Relaxed structures from a DFT study of CH3C(CH2)NH2 adsorbed on Al/Ni-terminated NiAl(110)

They can include metastable forms and reference structures, such as a clean host or a free molecule. Learned potentials proposed many of the starting structures, and made any amorphous part.

A slab (Al32C3H7NNi32), relaxed in rev-vdW-DF2 with the first 32 atoms held:
75
Lattice="9.9787 0 0 -3.3262 9.408 0 0 0 22.5" pbc="T T F"
Ni 0 0 6
Al 2.495 0 6
Ni 4.989 0 6
Al 7.484 0 6
Al -0.832 2.352 6
Ni 1.663 2.352 6
Al 4.158 2.352 6
Ni 6.652 2.352 6
Ni -1.663 4.704 6
Al 0.832 4.704 6
Ni 3.326 4.704 6
Al 5.821 4.704 6
Al -2.495 7.056 6
Ni 0 7.056 6
Al 2.495 7.056 6
Ni 4.989 7.056 6
Al 0.832 1.176 8.037
Ni 3.326 1.176 8.037
Al 5.821 1.176 8.037
Ni 8.316 1.176 8.037
Ni 0 3.528 8.037
Al 2.495 3.528 8.037
Ni 4.989 3.528 8.037
Al 7.484 3.528 8.037
Al -0.832 5.88 8.037
Ni 1.663 5.88 8.037
Al 4.158 5.88 8.037
Ni 6.653 5.88 8.037
Ni -1.663 8.232 8.037
Al 0.832 8.232 8.037
Ni 3.326 8.232 8.037
Al 5.821 8.232 8.037
Al 7.48 0.013 10.039
Al -0.824 2.35 10.048
Ni 6.656 2.37 10.016
Ni -1.659 4.698 10.024
Al 0.829 4.703 10.039
Ni 3.338 4.717 10.008
Al 5.822 4.714 10.046
Al 7.463 7.027 10.018
Ni -0.011 7.065 10.047
Ni 4.982 7.064 10.024
Ni -3.322 9.394 10.033
Al 2.505 0.021 10.123
Ni 1.695 2.343 10.084
Al 4.152 2.34 10.105
Al 2.492 7.058 10.05
Ni 1.629 9.391 10.099
Ni -1.746 8.121 11.91
Ni 3.331 8.258 11.946
Ni 8.316 1.186 11.983
Ni -0.003 3.531 11.967
Ni 5.011 3.603 11.972
Ni 1.65 5.878 11.959
Ni 6.636 5.875 11.987
Al 0.805 1.179 12.111
Al 5.837 1.217 12.072
Al 2.499 3.616 12.1
Al 7.486 3.534 12.169
Al -0.844 5.85 12.157
Al 4.144 5.917 12.17
Al 0.821 8.177 12.207
Al 5.794 8.234 12.167
Ni 3.297 1.269 12.274
C 2.363 0.997 14.124
C 3.774 0.736 14.193
N 0.805 8.706 14.207
H 1.69 0.146 14.297
H 1.774 8.568 14.524
H 2.02 1.917 14.607
H 0.186 8.152 14.815
H 5.717 1.458 14.884
H 4.41 2.655 14.949
C 4.642 1.59 15.09
H 4.462 1.321 16.149

A slab (Al32C3H7NNi32), relaxed in rev-vdW-DF2 with the first 32 atoms held:
75
Lattice="9.9787 0 0 -3.3262 9.408 0 0 0 22.5" pbc="T T F"
Ni 0 0 6
Al 2.495 0 6
Ni 4.989 0 6
Al 7.484 0 6
Al -0.832 2.352 6
Ni 1.663 2.352 6
Al 4.158 2.352 6
Ni 6.652 2.352 6
Ni -1.663 4.704 6
Al 0.832 4.704 6
Ni 3.326 4.704 6
Al 5.821 4.704 6
Al -2.495 7.056 6
Ni 0 7.056 6
Al 2.495 7.056 6
Ni 4.989 7.056 6
Al 0.832 1.176 8.037
Ni 3.326 1.176 8.037
Al 5.821 1.176 8.037
Ni 8.316 1.176 8.037
Ni 0 3.528 8.037
Al 2.495 3.528 8.037
Ni 4.989 3.528 8.037
Al 7.484 3.528 8.037
Al -0.832 5.88 8.037
Ni 1.663 5.88 8.037
Al 4.158 5.88 8.037
Ni 6.653 5.88 8.037
Ni -1.663 8.232 8.037
Al 0.832 8.232 8.037
Ni 3.326 8.232 8.037
Al 5.821 8.232 8.037
Al 4.159 2.356 10.049
Ni 6.651 2.35 10.021
Ni -1.663 4.707 10.026
Al 0.836 4.706 10.049
Ni 3.325 4.702 10.029
Ni 0.001 7.055 10.023
Ni 4.988 7.054 10.028
Ni 1.667 9.405 10.024
Ni 0.012 0.016 10.055
Ni 1.656 2.339 10.059
Al 9.145 2.352 10.058
Al 5.822 4.704 10.056
Al 2.494 7.055 10.06
Al 7.48 7.055 10.052
Al -0.83 9.405 10.055
Al 4.159 9.404 10.052
Ni 3.335 1.175 11.953
Ni 8.308 1.173 11.969
Ni -0.006 3.544 11.959
Ni 4.989 3.529 11.977
Ni 1.659 5.878 11.983
Ni 6.651 5.878 11.982
Ni -1.665 8.23 11.966
Ni 3.324 8.232 11.983
Al 5.821 1.176 12.149
Al 7.481 3.524 12.146
Al -0.834 5.888 12.149
Al 5.817 8.227 12.138
Al 2.498 3.533 12.168
Al 4.155 5.878 12.157
Al 0.826 8.234 12.157
Al 0.827 1.191 12.32
N 0.932 1.098 14.514
H 1.599 0.327 14.63
H -0.322 3.506 14.62
H 0.003 0.78 14.814
H 3.428 1.874 15.032
C 1.346 2.299 15.19
C 2.65 2.574 15.341
C 0.226 3.218 15.539
H 2.965 3.516 15.787
H 0.603 4.13 16.017
H -0.499 2.731 16.213

A slab (Al32C3H7NNi32), relaxed in rev-vdW-DF2 with the first 32 atoms held:
75
Lattice="9.9787 0 0 -3.3262 9.408 0 0 0 22.5" pbc="T T F"
Ni 0 0 6
Al 2.495 0 6
Ni 4.989 0 6
Al 7.484 0 6
Al -0.832 2.352 6
Ni 1.663 2.352 6
Al 4.158 2.352 6
Ni 6.652 2.352 6
Ni -1.663 4.704 6
Al 0.832 4.704 6
Ni 3.326 4.704 6
Al 5.821 4.704 6
Al -2.495 7.056 6
Ni 0 7.056 6
Al 2.495 7.056 6
Ni 4.989 7.056 6
Al 0.832 1.176 8.037
Ni 3.326 1.176 8.037
Al 5.821 1.176 8.037
Ni 8.316 1.176 8.037
Ni 0 3.528 8.037
Al 2.495 3.528 8.037
Ni 4.989 3.528 8.037
Al 7.484 3.528 8.037
Al -0.832 5.88 8.037
Ni 1.663 5.88 8.037
Al 4.158 5.88 8.037
Ni 6.653 5.88 8.037
Ni -1.663 8.232 8.037
Al 0.832 8.232 8.037
Ni 3.326 8.232 8.037
Al 5.821 8.232 8.037
Al -0.832 2.355 10.039
Ni 6.639 2.36 10.047
Ni -1.656 4.703 10.024
Al 0.836 4.698 10.048
Ni 3.341 4.705 10.033
Al 5.842 4.734 10.018
Ni -0.016 7.047 10.016
Al 2.481 7.056 10.039
Ni 4.979 7.061 10.024
Al 7.475 7.052 10.046
Ni 6.644 9.393 10.008
Al 2.504 0.01 10.105
Ni 4.994 0.038 10.098
Al 7.48 0.003 10.05
Ni 1.682 2.326 10.085
Al 4.141 2.335 10.123
Ni 5.066 3.644 11.909
Ni 3.303 8.22 11.946
Ni 8.312 1.19 11.959
Ni -0.005 3.531 11.967
Ni 1.653 5.877 11.982
Ni 6.651 5.897 11.987
Ni -1.727 8.187 11.973
Al 0.749 1.143 12.1
Al 2.483 3.553 12.111
Al 0.798 8.205 12.073
Al 5.868 1.205 12.206
Al 7.508 3.55 12.156
Al -0.837 5.877 12.169
Al 4.147 5.906 12.167
Al 5.782 8.234 12.17
Ni 3.227 1.174 12.274
C 3.168 2.149 14.122
C 3.888 0.907 14.194
N 5.363 1.053 14.207
H 3.744 3.068 14.297
H 5.817 0.19 14.532
H 2.186 2.162 14.605
H 5.676 1.827 14.809
H 0.533 8.244 14.888
H -1.032 9.074 14.951
C 0.048 9.213 15.092
H 3.567 0.066 16.151

A slab (Al32C3H7NNi32), relaxed in rev-vdW-DF2 with the first 32 atoms held:
75
Lattice="9.9787 0 0 -3.3262 9.408 0 0 0 22.5" pbc="T T F"
Ni 0 0 6
Al 2.495 0 6
Ni 4.989 0 6
Al 7.484 0 6
Al -0.832 2.352 6
Ni 1.663 2.352 6
Al 4.158 2.352 6
Ni 6.652 2.352 6
Ni -1.663 4.704 6
Al 0.832 4.704 6
Ni 3.326 4.704 6
Al 5.821 4.704 6
Al -2.495 7.056 6
Ni 0 7.056 6
Al 2.495 7.056 6
Ni 4.989 7.056 6
Al 0.832 1.176 8.037
Ni 3.326 1.176 8.037
Al 5.821 1.176 8.037
Ni 8.316 1.176 8.037
Ni 0 3.528 8.037
Al 2.495 3.528 8.037
Ni 4.989 3.528 8.037
Al 7.484 3.528 8.037
Al -0.832 5.88 8.037
Ni 1.663 5.88 8.037
Al 4.158 5.88 8.037
Ni 6.653 5.88 8.037
Ni -1.663 8.232 8.037
Al 0.832 8.232 8.037
Ni 3.326 8.232 8.037
Al 5.821 8.232 8.037
Ni 0.002 0.004 10.023
Ni 4.989 0.002 10.026
Al 4.154 2.349 10.048
Ni 1.662 2.351 10.025
Ni 6.653 2.35 10.024
Ni -1.66 4.705 10.023
Al -2.493 7.062 10.047
Ni -0.001 7.055 10.027
Al 2.496 -0.001 10.06
Al 7.486 0 10.054
Al -0.833 2.354 10.056
Al 0.833 4.701 10.053
Ni 3.337 4.718 10.054
Al 5.822 4.702 10.063
Ni 4.98 7.038 10.057
Al 2.494 7.058 10.06
Ni 3.329 1.176 11.984
Ni 8.317 1.185 11.978
Ni -0.004 3.529 11.98
Ni 4.984 3.51 11.963
Ni 1.658 5.88 11.972
Ni 6.666 5.893 11.961
Ni -1.662 8.231 11.984
Ni 3.324 8.235 11.972
Al 2.487 3.52 12.133
Al 5.826 8.245 12.124
Al 0.832 1.176 12.155
Al 5.823 1.177 12.154
Al 7.475 3.536 12.158
Al -0.834 5.879 12.152
Al 0.833 8.232 12.153
Al 4.151 5.879 12.333
N 4.394 5.785 14.493
H 5.409 5.933 14.573
H 1.708 6.052 14.638
H 4.205 4.803 14.733
C 3.635 6.713 15.294
H 5.17 8.186 15.355
C 2.245 6.259 15.585
C 4.149 7.904 15.617
H 1.691 7.023 16.143
H 3.545 8.639 16.148
H 2.243 5.321 16.166

A slab (Al32C3H7NNi32), relaxed in rev-vdW-DF2 with the first 32 atoms held:
75
Lattice="9.9787 0 0 -3.3262 9.408 0 0 0 22.5" pbc="T T F"
Ni 0 0 6
Al 2.495 0 6
Ni 4.989 0 6
Al 7.484 0 6
Al -0.832 2.352 6
Ni 1.663 2.352 6
Al 4.158 2.352 6
Ni 6.652 2.352 6
Ni -1.663 4.704 6
Al 0.832 4.704 6
Ni 3.326 4.704 6
Al 5.821 4.704 6
Al -2.495 7.056 6
Ni 0 7.056 6
Al 2.495 7.056 6
Ni 4.989 7.056 6
Al 0.832 1.176 8.037
Ni 3.326 1.176 8.037
Al 5.821 1.176 8.037
Ni 8.316 1.176 8.037
Ni 0 3.528 8.037
Al 2.495 3.528 8.037
Ni 4.989 3.528 8.037
Al 7.484 3.528 8.037
Al -0.832 5.88 8.037
Ni 1.663 5.88 8.037
Al 4.158 5.88 8.037
Ni 6.653 5.88 8.037
Ni -1.663 8.232 8.037
Al 0.832 8.232 8.037
Ni 3.326 8.232 8.037
Al 5.821 8.232 8.037
Ni 0.001 0.002 10.028
Ni 4.988 0.001 10.023
Al 4.153 2.349 10.049
Ni 6.652 2.349 10.026
Ni 1.664 2.354 10.029
Ni -1.661 4.706 10.021
Al 0.83 4.7 10.049
Ni -0.004 7.059 10.024
Al 2.495 0.001 10.06
Al 7.488 0.001 10.052
Al -0.832 2.352 10.056
Ni 3.333 4.716 10.059
Al 5.823 4.704 10.058
Ni 4.977 7.04 10.055
Al -2.496 7.06 10.052
Al 2.493 7.058 10.055
Ni 3.33 1.178 11.982
Ni 8.318 1.178 11.982
Ni 0.001 3.527 11.977
Ni 4.996 3.512 11.959
Ni 1.654 5.88 11.953
Ni 6.659 5.883 11.97
Ni -1.66 8.232 11.983
Ni 3.328 8.233 11.966
Al 5.824 1.167 12.149
Al 7.487 3.532 12.145
Al -0.832 5.88 12.149
Al 5.825 8.237 12.139
Al 0.835 1.178 12.157
Al 2.492 3.523 12.168
Al 0.837 8.23 12.157
Al 4.162 5.864 12.321
N 4.051 5.954 14.516
H 5.327 3.558 14.62
H 3.374 6.718 14.63
H 4.975 6.282 14.819
H 1.562 5.152 15.032
C 3.647 4.748 15.19
C 2.346 4.46 15.339
C 4.776 3.84 15.539
H 2.041 3.513 15.783
H 4.408 2.923 16.016
H 5.496 4.333 16.213
